Relaxed point defects in CuIn2PSe2 (I-4m2)

Each is one defect in a periodic cell, named by the atoms that it adds and removes. Nearby atoms may have rearranged, and its site needn't be the most stable one. Unless it was free, the lattice is the bulk crystal's, which may come from another functional.

One interstitial H atom (Cu9HIn18P9Se18, charge +1), loosely relaxed in r2SCAN+rVV10:
55
Lattice="-6.1958 -6.1958 -8.6676 -6.1958 6.1958 -8.6676 6.1958 -6.1958 -8.6676" pbc="T T T"
P -6.198 -4.132 -21.691
In -2.055 -10.324 -20.171
In -6.176 -6.19 -20.229
In -2.053 -6.181 -20.187
In -6.185 -2.075 -20.229
In -2.053 -2.077 -20.189
Se -4.129 -6.196 -18.606
Se -8.248 -1.997 -18.599
Se -4.133 -2.042 -18.612
Cu -4.112 -8.25 -17.354
Cu -4.032 -4.118 -17.432
H -7.256 -4.129 -16.675
Se -2.063 -8.259 -16.09
Se -2.052 -4.131 -16.075
Se -10.322 0.006 -16.091
Se -6.168 0.015 -16.087
Se -2.062 -0.004 -16.093
Se -5.917 -4.13 -15.907
In -2.06 -6.207 -14.487
In -2.055 -2.057 -14.488
In -10.329 -2.032 -14.475
In -6.203 -1.933 -14.381
P -4.113 -6.185 -12.982
P -0.004 -6.192 -13.001
P -8.28 -2.062 -12.977
P -4.109 -2.072 -12.984
P 0.001 -2.069 -13.005
P -8.256 2.066 -13.003
P -4.112 2.066 -12.993
In -4.134 -4.128 -11.497
In 0.008 -4.13 -11.531
In -4.137 -0.002 -11.53
In -4.142 4.133 -11.531
Se -6.195 -4.125 -9.902
Se -2.051 -4.119 -9.917
Se 2.065 -4.12 -9.919
Se -2.046 -0.057 -9.934
Se -6.187 0.004 -9.915
Se -6.19 4.128 -9.911
Cu -2.52 2.066 -9.071
Cu 2.084 -6.189 -8.69
Cu -6.195 -2.057 -8.667
Cu -6.199 2.059 -8.671
Cu -2.049 -6.152 -8.629
Cu -2.053 -2.09 -8.622
Se -4.129 -2.071 -7.42
Se 0.028 -2.08 -7.419
Se -4.163 2.065 -7.368
In -4.122 -4.133 -5.816
In 0.013 -4.133 -5.793
In 4.13 -4.134 -5.832
In -4.139 -0.033 -5.805
In -0.009 -0.134 -5.713
P -2.088 0.003 -4.31
Cu 0.001 -0.003 -0.004

One interstitial H atom (Cu25HIn50P25Se50, charge -1), relaxed in r2SCAN+rVV10:
151
Lattice="-10.3263 -10.3263 -8.6676 -10.3263 10.3263 -8.6676 10.3263 -10.3263 -8.6676" pbc="T T T"
In -8.234 -12.381 -23.144
In -8.269 -8.267 -23.149
P -6.174 -12.393 -21.661
P -6.201 -8.274 -21.678
P -10.334 -8.247 -21.678
In -10.309 -10.3 -20.195
In -6.184 -10.328 -20.183
In -14.454 -6.191 -20.205
In -10.328 -6.191 -20.205
In -6.2 -6.203 -20.211
Se -4.13 -14.455 -18.586
Se -8.252 -10.321 -18.581
Se -4.122 -10.305 -18.57
Se -12.391 -6.194 -18.595
Se -8.264 -6.193 -18.597
Se -4.145 -6.215 -18.605
Se -16.518 -2.068 -18.596
Se -12.391 -2.068 -18.594
Se -8.264 -2.068 -18.596
Se -4.145 -2.042 -18.604
Cu -4.174 -4.129 -17.395
Cu -4.129 -12.386 -17.337
Cu -8.262 -8.256 -17.338
Cu -4.085 -8.247 -17.284
Cu -0.047 -8.247 -17.284
Cu -12.392 -4.131 -17.339
Cu -8.262 -4.131 -17.336
Cu -16.522 -0.006 -17.336
Cu -8.262 -0.006 -17.337
Cu -4.087 -0.009 -17.285
Cu -0.045 -0.011 -17.285
Se -2.067 -4.128 -16.255
Se -2.066 -16.536 -16.078
Se -6.198 -12.389 -16.084
Se -2.066 -12.373 -16.076
Se -10.33 -8.258 -16.086
Se -6.195 -8.262 -16.092
Se -14.455 -4.131 -16.081
Se -10.329 -4.13 -16.081
Se -6.201 -4.131 -16.075
Se -18.59 0 -16.091
Se -14.454 -0.003 -16.086
Se -10.33 -0.003 -16.086
Se -6.195 0.001 -16.091
Se -2.066 -8.13 -15.978
Se -2.066 -0.124 -15.981
In -2.066 -14.455 -14.491
In 2.065 -14.457 -14.485
In -6.188 -10.321 -14.48
In -2.066 -10.258 -14.51
In 2.057 -10.321 -14.48
In -14.448 -6.197 -14.475
In -10.335 -6.197 -14.475
In -6.226 -6.209 -14.477
In 2.094 -6.208 -14.477
In -14.449 -2.064 -14.474
In -10.336 -2.064 -14.474
In -6.225 -2.053 -14.476
In -2.066 2.003 -14.51
In -14.458 2.065 -14.479
In -10.326 2.064 -14.479
In -6.189 2.06 -14.481
In -2.065 -5.897 -14.314
In -2.066 -2.351 -14.323
H -2.065 -4.132 -13.188
P -4.13 -14.456 -13.012
P -0.001 -14.456 -13.012
P 4.131 -14.456 -13.011
P -8.257 -10.313 -13.01
P -4.123 -10.339 -13.009
P -0.008 -10.34 -13.01
P 4.125 -10.313 -13.011
P -12.391 -6.197 -12.994
P -8.284 -6.193 -12.994
P -4.203 -6.239 -12.984
P 0.072 -6.238 -12.982
P 4.153 -6.193 -12.995
P -12.392 -2.061 -12.993
P -8.284 -2.067 -12.993
P -4.2 -2.023 -12.985
P 0.069 -2.024 -12.982
P -12.392 2.064 -13.004
P -8.257 2.053 -13.01
P -4.123 2.079 -13.01
In -4.083 -4.131 -11.583
In -0.046 -4.132 -11.579
In -8.256 -12.383 -11.543
In -4.128 -12.396 -11.537
In -0.001 -12.396 -11.537
In 4.127 -12.382 -11.543
In -8.271 -8.259 -11.515
In -4.147 -8.287 -11.526
In 0.018 -8.287 -11.526
In 4.142 -8.258 -11.515
In -12.391 -4.129 -11.519
In -8.245 -4.13 -11.511
In 4.116 -4.13 -11.511
In -12.391 0.006 -11.513
In -8.272 -0.001 -11.515
In -4.146 0.026 -11.528
In -12.391 4.133 -11.525
In -8.256 4.123 -11.543
Se -10.334 -8.28 -9.903
Se -6.204 -8.267 -9.912
Se -2.064 -8.261 -9.934
Se 2.075 -8.267 -9.912
Se 6.205 -8.279 -9.903
Se -10.326 -4.129 -9.918
Se -6.177 -4.13 -9.933
Se -2.066 -4.132 -9.911
Se 2.049 -4.13 -9.932
Se -10.334 0.021 -9.902
Se -6.203 0.006 -9.914
Se -2.064 -0.001 -9.935
Se -10.312 4.111 -9.937
Se -6.192 4.133 -9.929
Se -10.311 8.283 -9.937
Cu -2.066 -10.325 -8.68
Cu -10.328 -6.2 -8.67
Cu -6.197 -6.19 -8.679
Cu -2.066 -6.197 -8.672
Cu 2.065 -6.191 -8.678
Cu 6.197 -6.199 -8.67
Cu -10.329 -2.06 -8.669
Cu -6.197 -2.07 -8.679
Cu -2.066 -2.065 -8.674
Cu 2.066 -2.07 -8.678
Cu -6.196 2.07 -8.67
Cu -2.066 2.062 -8.681
Cu -10.286 6.196 -8.728
Cu -6.197 6.195 -8.669
Se -8.259 -6.198 -7.417
Se -4.133 -6.2 -7.419
Se 0.001 -6.2 -7.418
Se 4.128 -6.197 -7.417
Se -8.26 -2.063 -7.417
Se -4.133 -2.06 -7.419
Se 0.001 -2.06 -7.419
Se -8.263 2.064 -7.424
Se -4.128 2.068 -7.419
Se -8.257 6.195 -7.408
In -4.129 -4.13 -5.819
In -0.002 -4.129 -5.819
In 4.13 -4.13 -5.818
In -4.132 0.001 -5.812
In 0.001 0.001 -5.812
P -2.066 -4.129 -4.338
P 2.064 -4.13 -4.343
P -2.066 0.003 -4.337
In -2.065 -2.065 -2.857
In -2.064 2.061 -2.847
